Relaxed structures from a DFT study of interstitial H at the coincidence interface of Si-terminated CoSi2(111) with two sheets of graphene

They can include metastable forms and reference structures, such as a clean host or a free molecule. Learned potentials proposed many of the starting structures, and made any amorphous part.

A periodic cell (C84Co36HSi72), relaxed in r2SCAN+rVV10 with the first 69 atoms held:
193
Lattice="5.6295 9.7506 0 -11.259 0 0 0 0 20.6422" pbc="T T T"
C -9.938 0.454 15.361
C -2.432 0.453 15.366
C -4.844 0.918 15.366
C -1.091 0.918 15.361
C -7.257 1.382 15.364
C -3.504 1.382 15.369
C -9.669 1.847 15.358
C -5.916 1.847 15.364
C -8.33 2.31 15.364
C -0.823 2.311 15.358
C -3.235 2.775 15.366
C 0.517 2.775 15.361
C -5.648 3.239 15.358
C -1.894 3.239 15.364
C -8.061 3.704 15.366
C -4.308 3.704 15.361
C -6.72 4.168 15.361
C 0.786 4.169 15.366
C -1.627 4.632 15.364
C 2.126 4.632 15.369
C -4.04 5.097 15.358
C -0.287 5.098 15.364
C -6.452 5.561 15.358
C -2.7 5.56 15.364
C -5.112 6.025 15.361
C 2.394 6.025 15.366
C -0.019 6.489 15.358
C 3.735 6.489 15.364
C -2.432 6.954 15.366
C 1.321 6.954 15.361
C -4.844 7.419 15.366
C -1.091 7.419 15.361
C -3.504 7.883 15.369
C 4.002 7.883 15.364
C -5.916 8.348 15.364
C 1.59 8.347 15.358
C -0.823 8.812 15.358
C 2.929 8.811 15.364
C -3.236 9.276 15.366
C 0.517 9.275 15.361
C -1.895 9.74 15.364
C 5.611 9.74 15.358
Si -9.134 0.296 18.769
Si -5.378 0.299 18.769
Si -1.629 0.3 18.769
Si -3.504 3.547 18.769
Si 0.252 3.55 18.769
Si -7.258 3.551 18.769
Si -5.378 6.8 18.769
Si -1.629 6.801 18.769
Si 2.125 6.797 18.769
Co -9.133 2.464 19.424
Co -5.382 2.466 19.424
Co -1.626 2.467 19.424
Co -7.255 5.717 19.424
Co -3.503 5.714 19.424
Co 0.248 5.716 19.424
Co -5.382 8.966 19.424
Co -1.626 8.968 19.424
Co 2.126 8.964 19.424
Si -7.257 1.382 20.189
Si -3.504 1.382 20.186
Si 0.249 1.382 20.189
Si -5.38 4.632 20.189
Si -1.627 4.632 20.189
Si 2.126 4.632 20.186
Si -3.504 7.883 20.186
Si 0.249 7.883 20.189
Si 4.002 7.883 20.189
Si -9.135 2.463 1.068
Si -5.381 2.463 1.068
Si -1.628 2.464 1.069
Si -7.257 5.715 1.067
Si -3.503 5.715 1.068
Si 0.247 5.715 1.068
Si -5.381 8.965 1.068
Si -1.628 8.965 1.07
Si 2.124 8.965 1.068
Co -7.257 1.381 1.842
Co -3.505 1.381 1.844
Co 0.249 1.381 1.845
Co -5.379 4.632 1.84
Co -1.627 4.632 1.846
Co 2.124 4.632 1.838
Co -3.503 7.882 1.843
Co 0.248 7.882 1.845
Co 4.002 7.883 1.84
Si -9.133 0.298 2.586
Si -5.382 0.298 2.586
Si -1.628 0.298 2.579
Si -7.257 3.549 2.57
Si -3.504 3.548 2.577
Si 0.249 3.548 2.576
Si -5.381 6.799 2.574
Si -1.628 6.798 2.585
Si 2.126 6.798 2.574
Si -7.269 1.369 4.141
Si -3.521 1.367 4.148
Si 0.242 1.366 4.149
Si -5.391 4.623 4.141
Si -1.64 4.626 4.149
Si 2.113 4.623 4.139
Si -3.514 7.872 4.146
Si 0.235 7.873 4.147
Si 3.99 7.871 4.139
Co -9.137 0.283 4.889
Co -5.4 0.284 4.889
Co -1.639 0.284 4.88
Co -7.269 3.538 4.866
Co -3.517 3.537 4.876
Co 0.238 3.537 4.875
Co -5.391 6.79 4.872
Co -1.639 6.795 4.889
Co 2.113 6.79 4.872
Si -1.639 2.453 5.65
Si -7.268 5.706 5.641
Si -9.143 2.456 5.651
Si -5.394 2.456 5.653
Si -3.516 5.706 5.653
Si 0.238 5.706 5.653
Si -5.391 8.954 5.656
Si -1.639 8.951 5.689
Si 2.113 8.954 5.656
Si -9.144 0.29 7.178
Si -5.394 0.29 7.179
Si -1.639 0.28 7.183
Si -3.521 3.532 7.177
Si 0.242 3.533 7.176
Si -7.269 3.56 7.154
Si -5.396 6.782 7.17
Si -1.639 6.8 7.192
Si 2.118 6.782 7.17
Co -9.135 2.449 7.938
Co -5.405 2.448 7.941
Co -1.639 2.451 7.931
Co -7.269 5.707 7.925
Co -3.514 5.697 7.937
Co 0.234 5.697 7.937
Co -5.385 8.954 7.945
Co 2.105 8.953 7.944
Co -1.64 8.953 8.033
Si -7.272 1.415 8.599
Si -3.515 1.376 8.579
Si 0.235 1.376 8.581
Si -5.396 4.62 8.588
Si -1.64 4.608 8.593
Si 2.116 4.621 8.587
Si -3.547 7.839 8.578
Si 0.267 7.839 8.58
Si 3.989 7.867 8.6
H -1.65 9.662 9.445
C -6.282 0.395 12.019
C -2.53 0.396 12.005
C -8.697 0.86 12.01
C -4.942 0.86 12.013
C -7.355 1.324 12.011
C 0.15 1.324 12.008
C -9.768 1.789 12.009
C -2.262 1.789 12.005
C -4.675 2.253 12.011
C -0.922 2.253 12.007
C -7.087 2.718 12.011
C -3.335 2.717 12.005
C -5.747 3.181 12.015
C 1.76 3.181 12.007
C -8.16 3.646 12.008
C -0.653 3.645 12.001
C -3.067 4.11 12.002
C 0.687 4.11 12.004
C -5.479 4.574 12.012
C -1.726 4.574 11.998
C -7.891 5.039 12.008
C -4.138 5.039 12.009
C -6.552 5.503 12.011
C 0.954 5.503 12.006
C -1.457 5.968 12.006
C 2.295 5.967 12.005
C -3.87 6.431 12.009
C -0.118 6.431 12.012
C -6.283 6.895 12.005
C -2.53 6.896 12.01
C -4.943 7.36 12.007
C 2.562 7.36 12.003
C 0.151 7.824 12.016
C 3.903 7.824 11.999
C -2.262 8.289 12.017
C 1.492 8.289 12.012
C -4.676 8.753 12.009
C -0.922 8.753 12.023
C -3.335 9.217 12.012
C 4.172 9.218 12.002
C 1.76 9.681 12.01
C 5.512 9.681 12.008

A periodic cell (C84Co36HSi72), relaxed in r2SCAN+rVV10 with the first 69 atoms held:
193
Lattice="5.6295 9.7506 0 -11.259 0 0 0 0 20.6422" pbc="T T T"
C -9.938 0.454 15.361
C -2.432 0.453 15.366
C -4.844 0.918 15.366
C -1.091 0.918 15.361
C -7.257 1.382 15.364
C -3.504 1.382 15.369
C -9.669 1.847 15.358
C -5.916 1.847 15.364
C -8.33 2.31 15.364
C -0.823 2.311 15.358
C -3.235 2.775 15.366
C 0.517 2.775 15.361
C -5.648 3.239 15.358
C -1.894 3.239 15.364
C -8.061 3.704 15.366
C -4.308 3.704 15.361
C -6.72 4.168 15.361
C 0.786 4.169 15.366
C -1.627 4.632 15.364
C 2.126 4.632 15.369
C -4.04 5.097 15.358
C -0.287 5.098 15.364
C -6.452 5.561 15.358
C -2.7 5.56 15.364
C -5.112 6.025 15.361
C 2.394 6.025 15.366
C -0.019 6.489 15.358
C 3.735 6.489 15.364
C -2.432 6.954 15.366
C 1.321 6.954 15.361
C -4.844 7.419 15.366
C -1.091 7.419 15.361
C -3.504 7.883 15.369
C 4.002 7.883 15.364
C -5.916 8.348 15.364
C 1.59 8.347 15.358
C -0.823 8.812 15.358
C 2.929 8.811 15.364
C -3.236 9.276 15.366
C 0.517 9.275 15.361
C -1.895 9.74 15.364
C 5.611 9.74 15.358
Si -9.134 0.296 18.769
Si -5.378 0.299 18.769
Si -1.629 0.3 18.769
Si -3.504 3.547 18.769
Si 0.252 3.55 18.769
Si -7.258 3.551 18.769
Si -5.378 6.8 18.769
Si -1.629 6.801 18.769
Si 2.125 6.797 18.769
Co -9.133 2.464 19.424
Co -5.382 2.466 19.424
Co -1.626 2.467 19.424
Co -7.255 5.717 19.424
Co -3.503 5.714 19.424
Co 0.248 5.716 19.424
Co -5.382 8.966 19.424
Co -1.626 8.968 19.424
Co 2.126 8.964 19.424
Si -7.257 1.382 20.189
Si -3.504 1.382 20.186
Si 0.249 1.382 20.189
Si -5.38 4.632 20.189
Si -1.627 4.632 20.189
Si 2.126 4.632 20.186
Si -3.504 7.883 20.186
Si 0.249 7.883 20.189
Si 4.002 7.883 20.189
Si -9.135 2.464 1.067
Si -5.387 2.467 1.066
Si -1.623 2.467 1.066
Si -7.259 5.714 1.067
Si -3.505 5.718 1.063
Si 0.248 5.714 1.067
Si -5.378 8.962 1.063
Si -1.633 8.962 1.064
Si 2.124 8.958 1.066
Co -7.262 1.381 1.847
Co -3.504 1.381 1.831
Co 0.253 1.381 1.846
Co -5.383 4.635 1.847
Co -1.626 4.635 1.846
Co 2.125 4.631 1.843
Co -3.505 7.881 1.841
Co 0.246 7.878 1.847
Co 4.003 7.878 1.847
Si -9.134 0.294 2.587
Si -5.38 0.298 2.561
Si -1.628 0.298 2.561
Si -7.26 3.549 2.581
Si -3.504 3.547 2.561
Si 0.251 3.549 2.581
Si -5.378 6.799 2.586
Si -1.631 6.8 2.587
Si 2.125 6.795 2.581
Si -7.271 1.371 4.145
Si -3.517 1.369 4.128
Si 0.239 1.372 4.144
Si -5.396 4.62 4.145
Si -1.637 4.62 4.144
Si 2.114 4.62 4.143
Si -3.516 7.87 4.129
Si 0.237 7.867 4.145
Si 3.989 7.867 4.145
Co -9.146 0.288 4.894
Co -5.387 0.29 4.857
Co -1.647 0.29 4.857
Co -7.272 3.537 4.889
Co -3.516 3.528 4.857
Co 0.239 3.538 4.888
Co -5.395 6.785 4.893
Co -1.638 6.785 4.894
Co 2.113 6.783 4.889
Si -5.391 2.453 5.639
Si -1.64 2.453 5.639
Si -3.516 5.694 5.616
Si -5.4 8.958 5.616
Si -1.632 8.958 5.617
Si 2.114 8.954 5.639
Si -9.146 2.455 5.657
Si -7.271 5.702 5.655
Si 0.239 5.702 5.657
Si -9.145 0.286 7.202
Si -5.375 0.295 7.152
Si -1.658 0.295 7.152
Si -7.268 3.533 7.188
Si -3.516 3.514 7.152
Si 0.235 3.535 7.188
Si -5.393 6.785 7.201
Si -1.639 6.784 7.202
Si 2.114 6.787 7.189
Co -5.387 2.447 7.926
Co -1.646 2.447 7.926
Co -9.147 2.451 7.947
Co -7.27 5.7 7.946
Co -3.517 5.666 7.87
Co 0.238 5.701 7.947
Co -5.424 8.969 7.87
Co -1.61 8.968 7.871
Co 2.113 8.958 7.925
Si -3.518 7.867 8.521
Si -7.258 1.368 8.563
Si -3.517 1.368 8.585
Si 0.223 1.367 8.557
Si -5.387 4.607 8.557
Si -1.646 4.607 8.563
Si 2.113 4.617 8.579
Si 0.242 7.879 8.558
Si 3.983 7.878 8.562
H -3.524 7.867 9.993
C -6.245 0.429 12.025
C -2.493 0.429 12.011
C -8.659 0.894 12.04
C -4.905 0.893 12.012
C -7.318 1.358 12.021
C 0.188 1.358 12.029
C -9.73 1.822 12.028
C -2.224 1.823 12.011
C -4.638 2.286 12.011
C -0.885 2.287 12.016
C -7.049 2.751 12.011
C -3.297 2.751 12.011
C -5.71 3.215 12.016
C 1.797 3.215 12.011
C -8.122 3.679 12.009
C -0.616 3.679 12.011
C -3.029 4.144 12.023
C 0.724 4.143 12.009
C -5.442 4.608 12.028
C -1.689 4.608 12.021
C -7.854 5.073 12.011
C -4.101 5.072 12.041
C -6.514 5.537 12.027
C 0.992 5.537 12.011
C -1.42 6.001 12.04
C 2.332 6.001 12.008
C -0.08 6.465 12.029
C -6.245 6.929 12.037
C 2.6 7.394 12.01
C 0.188 7.858 12.03
C 3.941 7.858 12.019
C 1.529 8.323 12.016
C -0.885 8.787 12.045
C 4.209 9.252 12.022
C 1.797 9.715 12.011
C 5.549 9.715 12.041
C -3.833 6.464 12.071
C -2.492 6.929 12.073
C -4.906 7.393 12.068
C -2.224 8.323 12.075
C -4.638 8.787 12.07
C -3.297 9.252 12.072

A periodic cell (C84Co36HSi72), relaxed in r2SCAN+rVV10 with the first 69 atoms held:
193
Lattice="5.6295 9.7506 0 -11.259 0 0 0 0 20.6422" pbc="T T T"
C -9.938 0.454 15.361
C -2.432 0.453 15.366
C -4.844 0.918 15.366
C -1.091 0.918 15.361
C -7.257 1.382 15.364
C -3.504 1.382 15.369
C -9.669 1.847 15.358
C -5.916 1.847 15.364
C -8.33 2.31 15.364
C -0.823 2.311 15.358
C -3.235 2.775 15.366
C 0.517 2.775 15.361
C -5.648 3.239 15.358
C -1.894 3.239 15.364
C -8.061 3.704 15.366
C -4.308 3.704 15.361
C -6.72 4.168 15.361
C 0.786 4.169 15.366
C -1.627 4.632 15.364
C 2.126 4.632 15.369
C -4.04 5.097 15.358
C -0.287 5.098 15.364
C -6.452 5.561 15.358
C -2.7 5.56 15.364
C -5.112 6.025 15.361
C 2.394 6.025 15.366
C -0.019 6.489 15.358
C 3.735 6.489 15.364
C -2.432 6.954 15.366
C 1.321 6.954 15.361
C -4.844 7.419 15.366
C -1.091 7.419 15.361
C -3.504 7.883 15.369
C 4.002 7.883 15.364
C -5.916 8.348 15.364
C 1.59 8.347 15.358
C -0.823 8.812 15.358
C 2.929 8.811 15.364
C -3.236 9.276 15.366
C 0.517 9.275 15.361
C -1.895 9.74 15.364
C 5.611 9.74 15.358
Si -9.134 0.296 18.769
Si -5.378 0.299 18.769
Si -1.629 0.3 18.769
Si -3.504 3.547 18.769
Si 0.252 3.55 18.769
Si -7.258 3.551 18.769
Si -5.378 6.8 18.769
Si -1.629 6.801 18.769
Si 2.125 6.797 18.769
Co -9.133 2.464 19.424
Co -5.382 2.466 19.424
Co -1.626 2.467 19.424
Co -7.255 5.717 19.424
Co -3.503 5.714 19.424
Co 0.248 5.716 19.424
Co -5.382 8.966 19.424
Co -1.626 8.968 19.424
Co 2.126 8.964 19.424
Si -7.257 1.382 20.189
Si -3.504 1.382 20.186
Si 0.249 1.382 20.189
Si -5.38 4.632 20.189
Si -1.627 4.632 20.189
Si 2.126 4.632 20.186
Si -3.504 7.883 20.186
Si 0.249 7.883 20.189
Si 4.002 7.883 20.189
Si -9.131 2.461 1.063
Si -5.386 2.461 1.064
Si -1.628 2.459 1.066
Si -7.258 5.715 1.066
Si -3.51 5.716 1.066
Si 0.253 5.717 1.066
Si -5.383 8.964 1.067
Si -1.629 8.968 1.063
Si 2.125 8.963 1.066
Co -7.258 1.38 1.842
Co -3.506 1.378 1.844
Co 0.25 1.378 1.846
Co -5.385 4.631 1.846
Co -1.628 4.631 1.833
Co 2.13 4.631 1.843
Co -3.507 7.884 1.844
Co 0.251 7.885 1.845
Co 4.002 7.881 1.845
Si -9.132 0.298 2.585
Si -5.384 0.299 2.585
Si -1.628 0.295 2.58
Si -7.258 3.545 2.585
Si -3.504 3.548 2.56
Si 0.249 3.548 2.56
Si -5.383 6.799 2.581
Si -1.628 6.798 2.56
Si 2.127 6.799 2.58
Si -7.268 1.37 4.13
Si -3.515 1.366 4.143
Si 0.236 1.366 4.144
Si -5.394 4.622 4.144
Si -1.639 4.619 4.128
Si 2.116 4.622 4.142
Si -3.519 7.87 4.143
Si 0.24 7.87 4.143
Si 3.991 7.87 4.143
Co -9.147 0.284 4.892
Co -5.39 0.284 4.893
Co -1.639 0.283 4.888
Co -7.269 3.538 4.892
Co -3.509 3.539 4.856
Co 0.231 3.54 4.856
Co -5.395 6.787 4.888
Co -1.639 6.779 4.856
Co 2.117 6.788 4.888
Si -9.153 2.457 5.615
Si -5.384 2.458 5.616
Si -1.639 2.454 5.638
Si -3.515 5.703 5.638
Si 0.237 5.703 5.638
Si -1.639 8.944 5.615
Si -7.268 5.705 5.656
Si -5.394 8.952 5.655
Si 2.116 8.952 5.656
Si -9.148 0.283 7.198
Si -5.389 0.283 7.198
Si -1.639 0.285 7.187
Si -7.268 3.537 7.197
Si -3.497 3.545 7.151
Si 0.219 3.546 7.151
Si -5.391 6.784 7.187
Si -1.639 6.763 7.15
Si 2.113 6.784 7.187
Co -9.176 2.468 7.87
Co -5.361 2.468 7.87
Co -1.639 2.458 7.924
Co -7.269 5.701 7.947
Co -3.51 5.697 7.924
Co 0.231 5.698 7.925
Co -1.639 8.916 7.87
Co -5.393 8.95 7.946
Co 2.114 8.95 7.947
Si -7.27 1.367 8.506
Si -3.508 1.377 8.555
Si 0.23 1.377 8.556
Si -5.38 4.618 8.557
Si -1.64 4.617 8.591
Si 2.1 4.618 8.555
Si -3.511 7.856 8.555
Si 0.231 7.856 8.557
Si 3.99 7.867 8.586
H -7.263 1.372 9.983
C -2.459 0.417 12.011
C 0.222 1.345 12.031
C -2.191 1.81 12.012
C -4.604 2.274 12.048
C -0.851 2.274 12.015
C -3.264 2.738 12.017
C 1.831 3.202 12.048
C -0.582 3.666 12.007
C -2.996 4.131 12.007
C 0.758 4.131 12.017
C -5.408 4.596 12.032
C -1.655 4.595 11.998
C -7.82 5.06 12.029
C -4.067 5.06 12.015
C -6.48 5.524 12.024
C 1.026 5.524 12.012
C -1.386 5.989 12.008
C 2.366 5.988 12.012
C -3.799 6.453 12.012
C -0.046 6.452 12.015
C -6.211 6.917 12.007
C -2.459 6.917 12.018
C -4.871 7.381 12.012
C 2.634 7.381 12.006
C 0.222 7.846 12.032
C 3.975 7.846 12.001
C -2.191 8.311 12.049
C 1.562 8.31 12.023
C -4.604 8.775 12.028
C 4.243 9.239 12.006
C 1.83 9.703 12.028
C 5.583 9.703 12.023
C -6.211 0.416 12.098
C -8.626 0.881 12.097
C -4.872 0.88 12.06
C -7.284 1.345 12.125
C -9.696 1.809 12.062
C -7.016 2.74 12.099
C -5.676 3.202 12.064
C -8.088 3.667 12.061
C -0.851 8.775 12.063
C -3.264 9.239 12.06

A periodic cell (C84Co36HSi72), relaxed in r2SCAN+rVV10 with the first 69 atoms held:
193
Lattice="5.6295 9.7506 0 -11.259 0 0 0 0 20.6422" pbc="T T T"
C -9.938 0.454 15.361
C -2.432 0.453 15.366
C -4.844 0.918 15.366
C -1.091 0.918 15.361
C -7.257 1.382 15.364
C -3.504 1.382 15.369
C -9.669 1.847 15.358
C -5.916 1.847 15.364
C -8.33 2.31 15.364
C -0.823 2.311 15.358
C -3.235 2.775 15.366
C 0.517 2.775 15.361
C -5.648 3.239 15.358
C -1.894 3.239 15.364
C -8.061 3.704 15.366
C -4.308 3.704 15.361
C -6.72 4.168 15.361
C 0.786 4.169 15.366
C -1.627 4.632 15.364
C 2.126 4.632 15.369
C -4.04 5.097 15.358
C -0.287 5.098 15.364
C -6.452 5.561 15.358
C -2.7 5.56 15.364
C -5.112 6.025 15.361
C 2.394 6.025 15.366
C -0.019 6.489 15.358
C 3.735 6.489 15.364
C -2.432 6.954 15.366
C 1.321 6.954 15.361
C -4.844 7.419 15.366
C -1.091 7.419 15.361
C -3.504 7.883 15.369
C 4.002 7.883 15.364
C -5.916 8.348 15.364
C 1.59 8.347 15.358
C -0.823 8.812 15.358
C 2.929 8.811 15.364
C -3.236 9.276 15.366
C 0.517 9.275 15.361
C -1.895 9.74 15.364
C 5.611 9.74 15.358
Si -9.134 0.296 18.769
Si -5.378 0.299 18.769
Si -1.629 0.3 18.769
Si -3.504 3.547 18.769
Si 0.252 3.55 18.769
Si -7.258 3.551 18.769
Si -5.378 6.8 18.769
Si -1.629 6.801 18.769
Si 2.125 6.797 18.769
Co -9.133 2.464 19.424
Co -5.382 2.466 19.424
Co -1.626 2.467 19.424
Co -7.255 5.717 19.424
Co -3.503 5.714 19.424
Co 0.248 5.716 19.424
Co -5.382 8.966 19.424
Co -1.626 8.968 19.424
Co 2.126 8.964 19.424
Si -7.257 1.382 20.189
Si -3.504 1.382 20.186
Si 0.249 1.382 20.189
Si -5.38 4.632 20.189
Si -1.627 4.632 20.189
Si 2.126 4.632 20.186
Si -3.504 7.883 20.186
Si 0.249 7.883 20.189
Si 4.002 7.883 20.189
Si -9.136 2.462 1.068
Si -5.382 2.463 1.068
Si -1.629 2.463 1.069
Si -7.259 5.715 1.067
Si -3.504 5.714 1.068
Si 0.245 5.715 1.068
Si -5.382 8.965 1.068
Si -1.629 8.964 1.07
Si 2.123 8.964 1.068
Co -7.259 1.381 1.842
Co -3.506 1.38 1.844
Co 0.248 1.38 1.846
Co -5.38 4.631 1.84
Co -1.629 4.631 1.846
Co 2.123 4.631 1.838
Co -3.504 7.881 1.843
Co 0.247 7.881 1.845
Co 4.001 7.882 1.84
Si -9.134 0.297 2.586
Si -5.383 0.297 2.586
Si -1.629 0.297 2.579
Si -7.258 3.549 2.57
Si -3.505 3.547 2.577
Si 0.248 3.547 2.576
Si -5.382 6.798 2.574
Si -1.629 6.798 2.585
Si 2.124 6.798 2.574
Si -7.272 1.368 4.141
Si -3.524 1.365 4.148
Si 0.239 1.365 4.149
Si -5.395 4.622 4.141
Si -1.643 4.625 4.149
Si 2.109 4.622 4.139
Si -3.517 7.871 4.146
Si 0.232 7.871 4.147
Si 3.987 7.87 4.139
Co -9.14 0.282 4.889
Co -5.403 0.283 4.889
Co -1.643 0.282 4.88
Co -7.272 3.537 4.866
Co -3.52 3.535 4.876
Co 0.235 3.536 4.875
Co -5.395 6.789 4.872
Co -1.643 6.793 4.889
Co 2.11 6.788 4.872
Si -1.642 2.452 5.65
Si -7.272 5.705 5.641
Si -9.146 2.454 5.652
Si -5.398 2.454 5.653
Si -3.519 5.704 5.653
Si 0.235 5.704 5.653
Si -1.642 8.95 5.689
Si -5.394 8.952 5.656
Si 2.11 8.952 5.656
Si -9.147 0.287 7.179
Si -5.398 0.287 7.179
Si -1.643 0.278 7.183
Si -3.525 3.531 7.177
Si 0.238 3.531 7.176
Si -7.273 3.558 7.154
Si -5.4 6.78 7.17
Si -1.643 6.798 7.192
Si 2.114 6.78 7.17
Co -9.139 2.447 7.939
Co -5.409 2.446 7.94
Co -1.643 2.449 7.931
Co -7.273 5.706 7.925
Co -3.518 5.695 7.937
Co 0.23 5.695 7.937
Co -5.389 8.952 7.945
Co 2.101 8.951 7.944
Co -1.643 8.951 8.034
Si -7.275 1.412 8.6
Si -3.52 1.374 8.58
Si 0.232 1.374 8.581
Si -5.4 4.618 8.588
Si -1.644 4.606 8.594
Si 2.112 4.619 8.587
Si -3.551 7.837 8.578
Si 0.263 7.837 8.581
Si 3.985 7.865 8.6
H -1.65 9.661 9.446
C -6.221 0.41 12.017
C -2.468 0.41 12.004
C -8.635 0.875 12.01
C -4.881 0.874 12.012
C -7.294 1.339 12.011
C 0.212 1.339 12.008
C -9.706 1.803 12.01
C -2.2 1.804 12.005
C -4.613 2.268 12.011
C -0.86 2.268 12.006
C -7.025 2.733 12.011
C -3.273 2.732 12.005
C -5.685 3.196 12.014
C 1.821 3.196 12.007
C -8.098 3.661 12.008
C -0.591 3.659 12.001
C -3.005 4.125 12.002
C 0.748 4.124 12.004
C -5.417 4.589 12.012
C -1.664 4.589 11.998
C -7.83 5.054 12.008
C -4.076 5.053 12.01
C -6.49 5.518 12.011
C 1.016 5.517 12.007
C -1.396 5.982 12.006
C 2.357 5.982 12.005
C -3.808 6.446 12.009
C -0.056 6.445 12.011
C -6.221 6.91 12.004
C -2.468 6.91 12.01
C -4.881 7.374 12.007
C 2.624 7.375 12.004
C 0.213 7.839 12.015
C 3.965 7.839 11.999
C -2.2 8.304 12.017
C 1.553 8.304 12.012
C -4.614 8.768 12.009
C -0.86 8.768 12.021
C -3.273 9.232 12.012
C 4.234 9.233 12.002
C 1.822 9.696 12.01
C 5.574 9.696 12.008

A periodic cell (C84Co36Si72), relaxed in r2SCAN+rVV10 with the first 69 atoms held:
192
Lattice="5.6295 9.7506 0 -11.259 0 0 0 0 20.6422" pbc="T T T"
C -9.938 0.454 15.361
C -2.432 0.453 15.366
C -4.844 0.918 15.366
C -1.091 0.918 15.361
C -7.257 1.382 15.364
C -3.504 1.382 15.369
C -9.669 1.847 15.358
C -5.916 1.847 15.364
C -8.33 2.31 15.364
C -0.823 2.311 15.358
C -3.235 2.775 15.366
C 0.517 2.775 15.361
C -5.648 3.239 15.358
C -1.894 3.239 15.364
C -8.061 3.704 15.366
C -4.308 3.704 15.361
C -6.72 4.168 15.361
C 0.786 4.169 15.366
C -1.627 4.632 15.364
C 2.126 4.632 15.369
C -4.04 5.097 15.358
C -0.287 5.098 15.364
C -6.452 5.561 15.358
C -2.7 5.56 15.364
C -5.112 6.025 15.361
C 2.394 6.025 15.366
C -0.019 6.489 15.358
C 3.735 6.489 15.364
C -2.432 6.954 15.366
C 1.321 6.954 15.361
C -4.844 7.419 15.366
C -1.091 7.419 15.361
C -3.504 7.883 15.369
C 4.002 7.883 15.364
C -5.916 8.348 15.364
C 1.59 8.347 15.358
C -0.823 8.812 15.358
C 2.929 8.811 15.364
C -3.236 9.276 15.366
C 0.517 9.275 15.361
C -1.895 9.74 15.364
C 5.611 9.74 15.358
Si -9.134 0.296 18.769
Si -5.378 0.299 18.769
Si -1.629 0.3 18.769
Si -3.504 3.547 18.769
Si 0.252 3.55 18.769
Si -7.258 3.551 18.769
Si -5.378 6.8 18.769
Si -1.629 6.801 18.769
Si 2.125 6.797 18.769
Co -9.133 2.464 19.424
Co -5.382 2.466 19.424
Co -1.626 2.467 19.424
Co -7.255 5.717 19.424
Co -3.503 5.714 19.424
Co 0.248 5.716 19.424
Co -5.382 8.966 19.424
Co -1.626 8.968 19.424
Co 2.126 8.964 19.424
Si -7.257 1.382 20.189
Si -3.504 1.382 20.186
Si 0.249 1.382 20.189
Si -5.38 4.632 20.189
Si -1.627 4.632 20.189
Si 2.126 4.632 20.186
Si -3.504 7.883 20.186
Si 0.249 7.883 20.189
Si 4.002 7.883 20.189
Si -9.134 2.463 1.068
Si -5.382 2.464 1.068
Si -1.628 2.464 1.068
Si -7.258 5.714 1.068
Si -3.505 5.713 1.068
Si 0.248 5.714 1.068
Si -5.382 8.964 1.068
Si -1.628 8.964 1.068
Si 2.124 8.963 1.068
Co -7.257 1.381 1.845
Co -3.504 1.381 1.843
Co 0.249 1.38 1.845
Co -5.381 4.631 1.845
Co -1.628 4.631 1.845
Co 2.125 4.631 1.843
Co -3.504 7.881 1.843
Co 0.249 7.881 1.845
Co 4.002 7.881 1.845
Si -9.134 0.297 2.577
Si -5.381 0.297 2.577
Si -1.628 0.297 2.577
Si -7.258 3.547 2.577
Si -3.504 3.547 2.577
Si 0.249 3.547 2.577
Si -5.381 6.798 2.577
Si -1.628 6.798 2.577
Si 2.125 6.797 2.577
Si -7.27 1.368 4.146
Si -3.517 1.368 4.145
Si 0.236 1.368 4.146
Si -5.394 4.618 4.146
Si -1.641 4.618 4.146
Si 2.112 4.618 4.145
Si -3.517 7.868 4.145
Si 0.236 7.868 4.146
Si 3.989 7.868 4.146
Co -9.147 0.284 4.879
Co -5.394 0.285 4.879
Co -1.641 0.284 4.879
Co -7.27 3.535 4.879
Co -3.517 3.534 4.879
Co 0.236 3.535 4.879
Co -5.394 6.785 4.879
Co -1.641 6.785 4.879
Co 2.112 6.785 4.879
Si -9.146 2.452 5.652
Si -5.393 2.452 5.653
Si -1.64 2.452 5.652
Si -7.269 5.702 5.652
Si -3.517 5.702 5.652
Si 0.237 5.702 5.653
Si -5.393 8.952 5.653
Si -1.64 8.952 5.652
Si 2.113 8.952 5.652
Si -9.146 0.283 7.181
Si -5.394 0.284 7.181
Si -1.641 0.283 7.181
Si -7.27 3.533 7.181
Si -3.517 3.533 7.181
Si 0.235 3.534 7.181
Si -5.394 6.784 7.181
Si -1.641 6.783 7.181
Si 2.113 6.784 7.181
Co -9.148 2.449 7.936
Co -5.394 2.449 7.937
Co -1.641 2.449 7.936
Co -7.27 5.699 7.936
Co -3.518 5.699 7.935
Co 0.235 5.699 7.937
Co -5.394 8.95 7.937
Co -1.641 8.949 7.936
Co 2.111 8.949 7.936
Si -7.272 1.366 8.592
Si -3.518 1.366 8.584
Si 0.235 1.366 8.585
Si -5.394 4.616 8.585
Si -1.642 4.616 8.592
Si 2.112 4.616 8.584
Si -3.518 7.866 8.583
Si 0.235 7.866 8.585
Si 3.987 7.866 8.592
C -6.271 0.406 11.999
C -2.518 0.407 12
C -8.685 0.871 11.998
C -4.931 0.871 12
C -7.344 1.335 11.994
C 0.163 1.335 12.005
C -9.756 1.8 12.003
C -2.25 1.8 12.002
C -4.663 2.264 12.001
C -0.91 2.264 12.004
C -7.075 2.729 11.999
C -3.323 2.728 12
C -5.735 3.192 12.004
C 1.771 3.192 12.001
C -8.148 3.657 12
C -0.641 3.656 11.999
C -3.055 4.121 11.998
C 0.699 4.121 12
C -5.467 4.585 12.005
C -1.714 4.585 11.994
C -4.126 5.05 12.003
C -7.879 5.05 12.002
C -6.54 5.514 12.004
C 0.966 5.514 12.001
C -1.445 5.979 11.998
C 2.307 5.978 12
C -3.858 6.442 12.001
C -0.106 6.442 12.004
C -6.271 6.906 11.999
C -2.518 6.907 12
C -4.931 7.371 12
C 2.574 7.371 11.998
C 0.162 7.836 12.005
C 3.915 7.835 11.994
C -2.25 8.3 12.002
C 1.503 8.3 12.003
C -4.663 8.764 12.001
C -0.91 8.764 12.004
C -3.323 9.229 12
C 4.184 9.229 11.999
C 1.771 9.693 12.001
C 5.524 9.692 12.004
